Relaxed surfaces of NbCoSi (Pnma)

Miller indices refer to the conventional cell with roughly a = 6.2 Å, b = 3.6 Å, c = 7.0 Å. A slab's termination, or an adsorbate's site, needn't be the most stable one. Unless it was free, the lattice is the bulk crystal's, which may come from another functional.

A (210) slab (20 Co, 20 Nb and 20 Si atoms), relaxed in r2SCAN:
60
Lattice="6.9983 0 0 0 9.5679 0 0 0 25.657" pbc="T T F"
Si 0.837 0.379 7.345
Si 2.662 5.163 7.345
Nb 2.165 2.644 7.731
Nb 1.334 7.428 7.731
Co 0.486 4.656 8.127
Co 3.014 9.44 8.127
Co 6.591 2.131 8.255
Co 3.906 6.914 8.255
Si 4.352 1.632 8.634
Nb 4.812 4.191 8.635
Si 6.146 6.416 8.634
Nb 5.686 8.975 8.635
Si 0.797 3.188 9.816
Si 2.702 7.972 9.816
Nb 1.271 0.606 9.976
Nb 2.228 5.389 9.976
Co 3.059 2.623 10.372
Co 0.44 7.407 10.372
Co 3.969 0.145 10.528
Co 6.528 4.929 10.528
Nb 5.696 2.129 10.945
Nb 4.801 6.913 10.945
Si 4.299 4.351 11.178
Si 6.198 9.135 11.178
Si 2.684 1.174 12.114
Si 0.815 5.958 12.114
Nb 1.259 3.386 12.343
Nb 2.24 8.17 12.343
Co 0.441 0.624 12.761
Co 3.058 5.408 12.761
Co 3.94 2.891 12.896
Co 6.557 7.675 12.896
Nb 4.758 0.129 13.314
Nb 5.739 4.913 13.314
Si 6.183 2.341 13.543
Si 4.314 7.125 13.543
Si 2.699 3.948 14.479
Si 0.8 8.731 14.479
Nb 2.197 1.386 14.712
Nb 1.302 6.17 14.712
Co 0.47 3.37 15.129
Co 3.029 8.154 15.129
Co 6.558 0.892 15.285
Co 3.939 5.675 15.285
Nb 4.77 2.909 15.681
Nb 5.727 7.693 15.681
Si 4.296 0.327 15.841
Si 6.201 5.111 15.841
Si 0.852 1.883 17.023
Nb 2.187 4.108 17.022
Si 2.647 6.667 17.023
Nb 1.313 8.892 17.022
Co 3.092 1.384 17.402
Co 0.407 6.168 17.402
Co 6.513 3.643 17.53
Co 3.985 8.427 17.53
Nb 5.664 0.871 17.926
Nb 4.833 5.655 17.926
Si 4.336 3.136 18.312
Si 6.161 7.919 18.312

A (101) slab (12 Co, 12 Nb and 12 Si atoms), relaxed in r2SCAN:
36
Lattice="3.6378 0 0 0 9.3587 0 0 0 27.2374" pbc="T T F"
Si 0.909 6.855 7.342
Nb 2.728 8.817 7.609
Nb 0.909 4.163 7.72
Si 0.909 1.218 8.19
Co 2.728 2.464 8.169
Co 2.728 6.379 8.607
Co 0.909 8.182 9.3
Si 2.728 4.213 9.531
Co 0.909 2.87 9.953
Nb 2.728 0.88 10.315
Nb 0.909 5.709 10.568
Si 2.728 7.611 10.55
Si 0.909 1.735 12.028
Nb 2.728 3.648 12.069
Nb 0.909 8.498 12.212
Co 2.728 6.504 12.675
Si 0.909 5.206 13.127
Co 2.728 1.151 13.254
Co 0.909 2.974 13.983
Si 2.728 8.278 14.11
Co 0.909 6.98 14.562
Nb 2.728 4.987 15.025
Nb 0.909 0.478 15.169
Si 2.728 2.39 15.209
Si 0.909 5.873 16.687
Nb 2.728 7.775 16.669
Nb 0.909 3.245 16.922
Co 2.728 1.255 17.285
Si 0.909 9.272 17.706
Co 2.728 5.302 17.937
Co 0.909 7.105 18.631
Si 2.728 2.908 19.048
Co 0.909 1.662 19.068
Nb 2.728 9.321 19.517
Nb 0.909 4.667 19.628
Si 2.728 6.629 19.895

A (112) slab (20 Co, 20 Nb and 20 Si atoms), relaxed in r2SCAN:
60
Lattice="7.2002 0 0 -3.5242 9.4021 0 0 0 25.3573" pbc="T T F"
Si 1.997 2.123 7.427
Si -0.767 4.53 7.403
Co 0.526 6.375 7.679
Nb 4.025 3.734 7.856
Nb 2.424 8.455 7.964
Co 1.427 0.056 8.053
Co 4.025 1.193 8.128
Nb -0.549 2.032 8.311
Si -0.124 8.434 8.332
Si 2.665 5.909 8.359
Nb -2.065 6.648 8.388
Co 1.258 4.044 8.469
Co -1.138 4.311 9.715
Si 0.166 0.04 9.853
Nb 2.2 1.714 10.047
Si 4.703 2.504 9.96
Nb 0.654 6.394 10.06
Co 3.388 7.267 10.297
Co -1.37 8.4 10.34
Nb 1.313 9.299 10.503
Nb 3.296 4.599 10.611
Si 0.825 3.835 10.749
Si -1.848 6.252 10.933
Co -0.535 2.002 10.952
Co 4.217 2.188 12.087
Si 2.01 7.345 12.121
Si 2.85 0.375 12.188
Nb -1.199 4.235 12.439
Nb -3.176 9.006 12.414
Co 1.546 5.184 12.631
Co 3.968 6.315 12.726
Nb 1.49 2.493 12.944
Nb -0.487 7.264 12.918
Si 6.188 1.721 13.169
Si 3.504 4.154 13.236
Co 1.297 9.311 13.271
Co 2.373 0.094 14.405
Si 0.162 5.247 14.425
Si -2.511 7.664 14.608
Nb 2.218 6.899 14.746
Nb 4.2 2.2 14.854
Co -0.316 3.098 15.018
Co 2.126 4.231 15.06
Nb 6.838 0.383 15.31
Nb 4.86 5.105 15.298
Si 0.81 8.994 15.397
Si 1.672 2.056 15.504
Co -0.548 7.187 15.643
Co 4.256 7.454 16.888
Nb 2.387 0.064 17.046
Si 5.638 3.065 17.025
Nb 0.379 4.851 16.969
Si 2.849 5.59 16.999
Co 5.013 0.903 17.229
Co 0.411 2.04 17.304
Nb 3.09 3.043 17.393
Nb 1.489 7.765 17.501
Co 4.988 5.124 17.679
Si 3.517 9.376 17.931
Si -0.919 6.969 17.954

A (013) slab (24 Co, 24 Nb and 24 Si atoms), relaxed in r2SCAN:
72
Lattice="6.2136 0 0 0 12.9646 0 0 0 25.4173" pbc="T T F"
Si 1.443 1.492 7.468
Si 1.664 7.974 7.468
Nb 3.065 5.783 7.639
Nb 0.042 12.265 7.639
Co 0.933 3.681 7.913
Si 4.852 3.916 7.852
Co 2.174 10.163 7.913
Si 4.469 10.398 7.852
Co 5.437 1.704 7.992
Co 3.883 8.186 7.992
Nb 6.102 6.188 8.253
Nb 3.218 12.671 8.253
Nb 3.004 2.607 9.257
Nb 0.103 9.089 9.257
Si 1.715 4.941 9.64
Si 1.391 11.423 9.64
Co 0.879 0.66 9.655
Co 2.228 7.142 9.655
Si 4.825 0.843 9.948
Co 3.978 5.102 9.889
Si 4.495 7.325 9.948
Co 5.343 11.584 9.889
Nb 6.08 3.176 10.163
Nb 3.24 9.658 10.163
Nb 0.099 6.06 11.313
Nb 3.008 12.542 11.313
Si 1.729 1.868 11.515
Si 1.377 8.351 11.515
Co 2.239 4.056 11.606
Co 0.867 10.539 11.606
Co 3.989 2.055 11.832
Co 5.331 8.537 11.832
Si 4.498 4.271 11.951
Si 4.823 10.753 11.951
Nb 6.094 0.097 12.132
Nb 3.226 6.579 12.132
Nb 0.119 2.966 13.285
Nb 2.988 9.448 13.285
Si 1.391 5.274 13.466
Si 1.716 11.756 13.466
Co 2.224 1.007 13.585
Co 0.882 7.49 13.585
Co 5.346 5.488 13.811
Co 3.974 11.971 13.811
Si 4.484 1.194 13.902
Si 4.836 7.676 13.902
Nb 3.206 3.485 14.104
Nb 6.114 9.967 14.104
Nb 2.973 6.369 15.255
Nb 0.134 12.851 15.255
Si 1.388 2.22 15.47
Co 0.871 4.443 15.529
Si 1.718 8.702 15.47
Co 2.236 10.925 15.529
Co 5.335 2.403 15.763
Si 4.822 4.604 15.778
Co 3.986 8.885 15.763
Si 4.498 11.086 15.778
Nb 3.21 0.456 16.16
Nb 6.11 6.938 16.16
Nb 2.995 3.356 17.164
Nb 0.111 9.838 17.164
Co 0.776 1.358 17.425
Co 2.33 7.84 17.425
Co 4.04 5.864 17.504
Co 5.28 12.346 17.504
Si 1.745 5.629 17.565
Si 1.362 12.111 17.565
Nb 6.172 3.762 17.778
Nb 3.149 10.244 17.778
Si 4.771 1.571 17.949
Si 4.55 8.053 17.949

A (012) slab (20 Co, 20 Nb and 20 Si atoms), relaxed in r2SCAN:
60
Lattice="6.2136 0 0 0 10.0951 0 0 0 26.7501" pbc="T T F"
Si 4.762 0.076 7.652
Nb 6.135 2.321 7.709
Si 1.367 7.718 7.658
Co 0.797 9.938 7.677
Co 5.355 8.019 8.103
Nb 0.129 5.48 8.186
Co 2.045 3.678 8.651
Nb 3.207 6.187 8.717
Si 4.381 3.895 8.807
Si 1.879 1.423 8.938
Co 4.04 1.661 9.191
Nb 2.972 9.111 9.216
Co 0.866 7.307 9.944
Nb 6.139 9.889 9.937
Si 4.835 7.564 10.201
Si 1.425 5.148 10.335
Nb 0.113 2.827 10.448
Co 5.359 5.374 10.544
Co 2.244 0.974 11.135
Nb 3.247 3.513 11.184
Si 4.506 1.23 11.41
Si 1.73 8.891 11.543
Nb 3.01 6.591 11.765
Co 3.993 9.143 11.778
Co 0.881 4.693 12.453
Nb 6.1 7.259 12.484
Si 4.832 4.951 12.711
Si 1.389 2.507 12.768
Nb 0.115 0.219 13.052
Co 5.35 2.765 13.052
Nb 3.222 0.896 13.698
Co 2.243 8.445 13.698
Si 1.725 6.259 14.04
Si 4.496 8.703 13.982
Nb 2.993 3.951 14.266
Co 3.988 6.517 14.297
Co 0.886 2.067 14.972
Nb 6.117 4.619 14.986
Si 4.836 2.319 15.208
Si 1.399 9.98 15.34
Co 5.351 0.141 15.615
Nb 0.14 7.696 15.566
Co 2.252 5.836 16.206
Nb 3.22 8.383 16.302
Si 4.532 6.062 16.415
Si 1.728 3.646 16.549
Nb 3.032 1.321 16.813
Co 3.973 3.903 16.806
Nb 6.078 2.099 17.534
Co 0.933 9.549 17.559
Si 4.985 9.787 17.812
Si 1.274 7.315 17.943
Nb 0.1 5.023 18.034
Co 5.152 7.532 18.099
Co 2.249 3.191 18.647
Nb 3.236 5.73 18.565
Nb 3.028 8.889 19.041
Si 1.656 1.039 19.098
Co 3.904 1.272 19.073
Si 4.474 3.492 19.092
